Relaxed structures: Cmc21 Rb2S3(110) on P4mm PbTiO3(100)

2 cells of Rb2S3(110) on 6 of PbTiO3(100), with [001] along [010]; the film is strained by +2.0% and −2.9% in the plane and +0.5% along its normal. The learned potential PET-MAD placed the film on the substrate, for up to three pairs of terminations. DFT then relaxed up to 6 Å on each side of the interface, with the rest of the substrate held and the rest of the film rigid, and the same atoms of each slab alone.

The interface (90 O, 30 Pb, 24 Rb, 36 S and 30 Ti atoms), relaxed in r2SCAN+rVV10:
210
Lattice="7.7907 0 0 0 12.3988 0 0 0 50.4" pbc="T T F"
O 1.945 2.581 6.769
O 5.841 2.581 6.769
Pb 0.01 3.959 6.781
Pb 3.905 3.959 6.781
O 1.945 6.714 6.769
O 5.841 6.714 6.769
Pb 0.01 8.092 6.781
Pb 3.905 8.092 6.781
O 1.945 10.847 6.769
O 5.841 10.847 6.769
Pb 0.01 12.225 6.781
Pb 3.905 12.225 6.781
O 1.941 0.439 8.63
O 5.837 0.439 8.63
Ti 1.952 2.214 8.617
Ti 5.847 2.214 8.617
O 3.893 2.578 8.649
O 7.788 2.578 8.649
O 1.941 4.572 8.63
O 5.837 4.572 8.63
Ti 1.952 6.347 8.617
Ti 5.847 6.347 8.617
O 3.893 6.712 8.649
O 7.788 6.712 8.649
O 1.941 8.704 8.63
O 5.837 8.704 8.63
Ti 1.952 10.479 8.617
Ti 5.847 10.479 8.617
O 3.893 10.844 8.649
O 7.788 10.844 8.649
O 1.944 2.558 10.621
O 5.839 2.558 10.621
Pb 0.008 4.118 10.645
Pb 3.903 4.118 10.645
O 1.944 6.691 10.621
O 5.839 6.691 10.621
Pb 0.008 8.251 10.645
Pb 3.903 8.251 10.645
O 1.944 10.824 10.621
O 5.839 10.824 10.621
Pb 0.008 12.384 10.645
Pb 3.903 12.384 10.645
O 1.948 0.443 12.555
O 5.843 0.443 12.555
Ti 1.948 2.231 12.555
Ti 5.843 2.231 12.555
O 0 2.542 12.555
O 3.895 2.542 12.555
O 1.948 4.576 12.555
O 5.843 4.576 12.555
Ti 1.948 6.364 12.555
Ti 5.843 6.364 12.555
O 0 6.676 12.555
O 3.895 6.676 12.555
O 1.948 8.709 12.555
O 5.843 8.709 12.555
Ti 1.948 10.496 12.555
Ti 5.843 10.496 12.555
O 0 10.808 12.555
O 3.895 10.808 12.555
Pb 0 0.016 14.502
Pb 3.895 0.016 14.502
O 1.948 2.542 14.502
O 5.843 2.542 14.502
Pb 0 4.149 14.502
Pb 3.895 4.149 14.502
O 1.948 6.676 14.502
O 5.843 6.676 14.502
Pb 0 8.282 14.502
Pb 3.895 8.282 14.502
O 1.948 10.808 14.502
O 5.843 10.808 14.502
O 1.948 0.443 16.45
O 5.843 0.443 16.45
Ti 1.948 2.231 16.45
Ti 5.843 2.231 16.45
O 0 2.542 16.45
O 3.895 2.542 16.45
O 1.948 4.576 16.45
O 5.843 4.576 16.45
Ti 1.948 6.364 16.45
Ti 5.843 6.364 16.45
O 0 6.676 16.45
O 3.895 6.676 16.45
O 1.948 8.709 16.45
O 5.843 8.709 16.45
Ti 1.948 10.496 16.45
Ti 5.843 10.496 16.45
O 0 10.808 16.45
O 3.895 10.808 16.45
Pb 0 0.016 18.398
Pb 3.895 0.016 18.398
O 1.948 2.542 18.398
O 5.843 2.542 18.398
Pb 0 4.149 18.398
Pb 3.895 4.149 18.398
O 1.948 6.676 18.398
O 5.843 6.676 18.398
Pb 0 8.282 18.398
Pb 3.895 8.282 18.398
O 1.948 10.808 18.398
O 5.843 10.808 18.398
O 1.954 0.441 20.349
O 5.832 0.418 20.331
Ti 1.953 2.196 20.296
Ti 5.842 2.179 20.317
O 3.9 2.547 20.295
O 1.954 4.605 20.286
Ti 1.95 6.373 20.291
Ti 5.85 6.394 20.332
O 3.895 6.689 20.348
O 7.789 6.688 20.349
O 1.95 8.716 20.324
Ti 1.943 10.49 20.322
O 3.896 10.816 20.344
O 7.786 2.534 20.351
O 5.838 4.614 20.4
O 5.839 8.747 20.373
Ti 5.856 10.535 20.366
O 7.788 10.793 20.363
O 2.017 2.582 22.245
O 5.762 2.466 22.27
Pb 3.948 4.24 22.26
Pb 7.773 4.232 22.293
O 1.944 6.6 22.271
O 5.826 6.743 22.288
O 1.999 10.714 22.314
Pb 3.982 8.293 22.362
Pb 7.726 8.295 22.395
O 5.779 10.8 22.408
Pb 3.928 0.02 22.484
Pb 7.789 0.129 22.657
O 5.88 4.53 23.91
Ti 1.95 2.399 24.044
Ti 5.829 2.355 24.133
O 0.004 2.566 24.137
Ti 1.96 6.358 24.07
Ti 1.97 10.365 24.096
O 1.943 0.62 24.239
Ti 5.89 6.256 24.212
O 3.882 6.628 24.223
O 7.771 6.595 24.196
O 5.822 0.57 24.302
O 1.931 4.597 24.346
O 1.954 8.607 24.335
O 5.84 8.726 24.318
Ti 5.912 10.464 24.305
O 0.055 10.755 24.287
O 3.889 2.608 24.368
O 3.782 10.78 24.467
Rb 3.797 0.744 26.436
Rb 4.035 8.294 26.488
S 5.62 5.584 26.642
S 6.341 3.616 26.826
S 5.915 10.962 26.796
Rb 2.477 4.412 27.512
S 6.809 9.446 27.908
Rb 2.2 10.559 28.353
S 5.369 2.873 28.499
S 1.589 7.382 28.633
S 1.479 1.416 28.718
S 5.49 9.037 29.458
Rb 6.549 5.843 29.617
Rb 6.446 12.284 29.597
S 2.784 0.729 30.188
S 2.842 6.723 30.167
S 1.687 5.395 31.295
S 1.684 11.724 31.3
Rb 0.389 8.56 31.59
Rb 0.371 2.452 31.652
Rb 4.255 3.529 32.4
Rb 4.255 9.729 32.4
S 5.547 0.454 32.673
S 5.547 6.653 32.673
S 6.684 5.303 33.782
S 6.684 11.502 33.782
Rb 2.547 6.189 34.383
Rb 2.547 12.388 34.383
S 1.64 3.12 34.67
S 1.64 9.319 34.67
S 5.483 4.725 35.387
S 5.483 10.924 35.387
Rb 6.435 1.661 35.671
Rb 6.435 7.861 35.671
S 2.807 2.547 36.3
S 2.807 8.746 36.3
S 1.629 1.201 37.381
S 1.629 7.4 37.381
Rb 0.353 4.338 37.648
Rb 0.353 10.537 37.648
Rb 4.255 5.497 38.489
Rb 4.255 11.696 38.489
S 5.539 2.395 38.762
S 5.539 8.594 38.762
S 6.707 1.045 39.854
S 6.707 7.244 39.854
Rb 2.575 1.899 40.544
Rb 2.575 8.099 40.544
S 1.595 5.015 40.682
S 1.595 11.214 40.682
S 5.548 0.509 41.508
S 5.548 6.708 41.508
Rb 6.364 3.626 41.75
Rb 6.364 9.825 41.75
S 2.681 4.486 42.386
S 2.681 10.685 42.386
Rb 0.496 0.274 43.562
S 1.429 3.367 43.603
Rb 0.496 6.474 43.562
S 1.429 9.566 43.603

The strained slab of Cmc21 Rb2S3(110) alone (24 Rb and 36 S atoms), relaxed in r2SCAN+rVV10:
60
Lattice="7.7907 0 0 0 12.3988 0 0 0 30.24" pbc="T T F"
Rb 4.389 1.384 6.606
S 5.366 4.502 6.566
Rb 4.386 7.584 6.608
S 5.368 10.7 6.564
S 6.602 3.351 7.776
S 6.602 9.549 7.776
Rb 2.485 4.246 8.405
Rb 2.486 10.445 8.403
S 1.651 1.17 8.668
S 1.649 7.371 8.67
S 5.493 2.846 9.476
S 5.493 9.046 9.476
Rb 6.494 5.958 9.606
Rb 6.496 12.157 9.604
S 2.826 0.605 10.306
S 2.825 6.805 10.307
S 1.654 5.445 11.386
S 1.654 11.644 11.384
Rb 0.356 2.375 11.698
Rb 0.356 8.575 11.7
Rb 4.266 3.472 12.492
Rb 4.266 9.671 12.492
S 5.559 0.397 12.765
S 5.559 6.596 12.765
S 6.696 5.245 13.874
S 6.696 11.445 13.874
Rb 2.559 6.131 14.475
Rb 2.559 12.331 14.475
S 1.652 3.063 14.762
S 1.652 9.262 14.762
S 5.495 4.667 15.479
S 5.495 10.867 15.479
Rb 6.447 1.604 15.763
Rb 6.447 7.803 15.763
S 2.819 2.489 16.393
S 2.819 8.689 16.393
S 1.641 1.144 17.473
S 1.641 7.343 17.473
Rb 0.365 4.28 17.74
Rb 0.365 10.48 17.74
Rb 4.266 5.439 18.581
Rb 4.266 11.639 18.581
S 5.551 2.337 18.854
S 5.551 8.537 18.854
S 6.719 0.988 19.946
S 6.719 7.187 19.946
Rb 2.587 1.842 20.636
Rb 2.587 8.041 20.636
S 1.607 4.958 20.774
S 1.607 11.157 20.774
S 5.56 0.451 21.6
S 5.56 6.651 21.6
Rb 6.375 3.569 21.842
Rb 6.375 9.768 21.842
S 2.693 4.428 22.479
S 2.693 10.627 22.479
Rb 0.508 0.217 23.654
S 1.441 3.31 23.696
Rb 0.508 6.416 23.654
S 1.441 9.509 23.696

The interface (90 O, 30 Pb, 24 Rb, 36 S and 30 Ti atoms), relaxed in r2SCAN+rVV10:
210
Lattice="7.7907 0 0 0 12.3988 0 0 0 50.4" pbc="T T F"
O 0.003 2.51 6.505
O 3.898 2.51 6.505
O 0.003 6.643 6.505
O 3.898 6.643 6.505
O 0.003 10.776 6.505
O 3.898 10.776 6.505
O 1.948 0.468 6.615
O 5.844 0.468 6.615
O 1.948 4.601 6.615
O 5.844 4.601 6.615
O 1.948 8.734 6.615
O 5.844 8.734 6.615
Ti 1.945 2.236 6.694
Ti 5.841 2.236 6.694
Ti 1.945 6.369 6.694
Ti 5.841 6.369 6.694
Ti 1.945 10.502 6.694
Ti 5.841 10.502 6.694
Pb 0 0.076 8.359
Pb 3.895 0.076 8.359
Pb 0 4.209 8.359
Pb 3.895 4.209 8.359
Pb 0 8.342 8.359
Pb 3.895 8.342 8.359
O 1.948 2.512 8.504
O 5.843 2.512 8.504
O 1.948 6.645 8.504
O 5.843 6.645 8.504
O 1.948 10.778 8.504
O 5.843 10.778 8.504
O 1.946 0.462 10.469
O 5.841 0.462 10.469
Ti 1.941 2.227 10.489
Ti 5.837 2.227 10.489
O 0.001 2.549 10.466
O 3.896 2.549 10.466
O 1.946 4.594 10.469
O 5.841 4.594 10.469
Ti 1.941 6.36 10.489
Ti 5.837 6.36 10.489
O 0.001 6.682 10.466
O 3.896 6.682 10.466
O 1.946 8.727 10.469
O 5.841 8.727 10.469
Ti 1.941 10.492 10.489
Ti 5.837 10.492 10.489
O 0.001 10.815 10.466
O 3.896 10.815 10.466
Pb 0 0.016 12.403
Pb 3.895 0.016 12.403
O 1.948 2.542 12.403
O 5.843 2.542 12.403
Pb 0 4.149 12.403
Pb 3.895 4.149 12.403
O 1.948 6.676 12.403
O 5.843 6.676 12.403
Pb 0 8.282 12.403
Pb 3.895 8.282 12.403
O 1.948 10.808 12.403
O 5.843 10.808 12.403
O 1.948 0.443 14.35
O 5.843 0.443 14.35
Ti 1.948 2.231 14.35
Ti 5.843 2.231 14.35
O 0 2.542 14.35
O 3.895 2.542 14.35
O 1.948 4.576 14.35
O 5.843 4.576 14.35
Ti 1.948 6.364 14.35
Ti 5.843 6.364 14.35
O 0 6.676 14.35
O 3.895 6.676 14.35
O 1.948 8.709 14.35
O 5.843 8.709 14.35
Ti 1.948 10.496 14.35
Ti 5.843 10.496 14.35
O 0 10.808 14.35
O 3.895 10.808 14.35
Pb 0 0.016 16.298
Pb 3.895 0.016 16.298
O 1.948 2.542 16.298
O 5.843 2.542 16.298
Pb 0 4.149 16.298
Pb 3.895 4.149 16.298
O 1.948 6.676 16.298
O 5.843 6.676 16.298
Pb 0 8.282 16.298
Pb 3.895 8.282 16.298
O 1.948 10.808 16.298
O 5.843 10.808 16.298
O 1.948 0.443 18.246
O 5.843 0.443 18.246
Ti 1.948 2.231 18.246
Ti 5.843 2.231 18.246
O 0 2.542 18.246
O 3.895 2.542 18.246
O 1.948 4.576 18.246
O 5.843 4.576 18.246
Ti 1.948 6.364 18.246
Ti 5.843 6.364 18.246
O 0 6.676 18.246
O 3.895 6.676 18.246
O 1.948 8.709 18.246
O 5.843 8.709 18.246
Ti 1.948 10.496 18.246
Ti 5.843 10.496 18.246
O 0 10.808 18.246
O 3.895 10.808 18.246
Pb 3.921 8.26 20.132
Pb 7.771 8.253 20.138
Pb 3.899 0.026 20.151
Pb 7.77 0.009 20.158
O 1.959 2.543 20.183
O 5.843 2.544 20.192
Pb 3.905 4.115 20.172
Pb 7.786 4.099 20.166
O 1.948 6.687 20.18
O 5.843 6.687 20.181
O 1.925 10.827 20.183
O 5.855 10.835 20.173
O 0.002 2.518 22.125
O 2.006 4.561 22.148
Ti 1.957 6.332 22.142
O 0.006 6.683 22.145
O 3.894 6.752 22.131
O 5.865 8.699 22.134
Ti 1.924 10.507 22.136
O 3.878 10.784 22.129
O 2.066 0.424 22.197
O 5.746 0.428 22.169
Ti 1.935 2.217 22.21
Ti 5.859 2.198 22.213
O 3.913 2.594 22.172
O 5.803 4.592 22.222
Ti 5.85 6.381 22.217
O 1.899 8.71 22.176
Ti 5.841 10.487 22.171
O 7.787 10.863 22.176
Pb 0.128 8.174 23.933
Pb 3.837 8.189 23.924
Pb 3.815 12.252 23.928
O 1.957 2.596 24.034
Pb 3.916 4.001 23.985
O 1.968 6.721 24.01
O 1.952 10.798 24.032
O 5.794 10.809 24.006
O 5.868 2.559 24.091
Pb -0.001 4.038 24.063
O 5.822 6.766 24.055
Pb 0.006 12.062 24.228
Rb 5.848 1.304 26.76
Rb 5.928 7.399 26.849
S 7.174 10.602 26.774
S 6.964 4.228 26.999
S 0.432 5.522 28.035
S 0.509 11.804 28.054
Rb 4.067 10.802 28.433
Rb 3.983 4.601 28.575
S 3.199 7.701 28.828
S 3.216 1.466 28.934
S 7.123 6.07 29.714
S 7.049 12.252 29.659
Rb 0.297 2.911 29.849
Rb 0.311 9.159 29.809
S 4.411 8.281 30.432
S 4.418 2.084 30.529
S 3.275 9.655 31.528
S 3.246 3.454 31.597
Rb 1.948 0.291 31.889
Rb 1.968 6.525 31.89
Rb 5.858 5.397 32.68
Rb 5.858 11.596 32.68
S 7.15 2.273 32.953
S 7.15 8.472 32.953
S 0.497 3.623 34.062
S 0.497 9.823 34.062
Rb 4.15 2.737 34.663
Rb 4.15 8.937 34.663
S 3.243 5.806 34.95
S 3.243 12.005 34.95
S 7.086 4.201 35.667
S 7.086 10.401 35.667
Rb 0.247 1.065 35.951
Rb 0.247 7.265 35.951
S 4.41 0.18 36.581
S 4.41 6.379 36.581
S 3.233 1.526 37.661
S 3.233 7.725 37.661
Rb 1.956 4.588 37.928
Rb 1.956 10.788 37.928
Rb 5.858 3.429 38.769
Rb 5.858 9.629 38.769
S 7.142 0.332 39.042
S 7.142 6.531 39.042
S 0.52 1.682 40.134
S 0.52 7.881 40.134
Rb 4.178 0.827 40.824
Rb 4.178 7.027 40.824
S 3.199 3.911 40.962
S 3.199 10.11 40.962
S 7.151 2.218 41.788
S 7.151 8.417 41.788
Rb 0.176 5.3 42.03
Rb 0.176 11.499 42.03
S 4.285 4.441 42.666
S 4.285 10.64 42.666
Rb 2.099 2.452 43.842
Rb 2.099 8.652 43.842
S 3.032 5.559 43.884
S 3.032 11.758 43.884
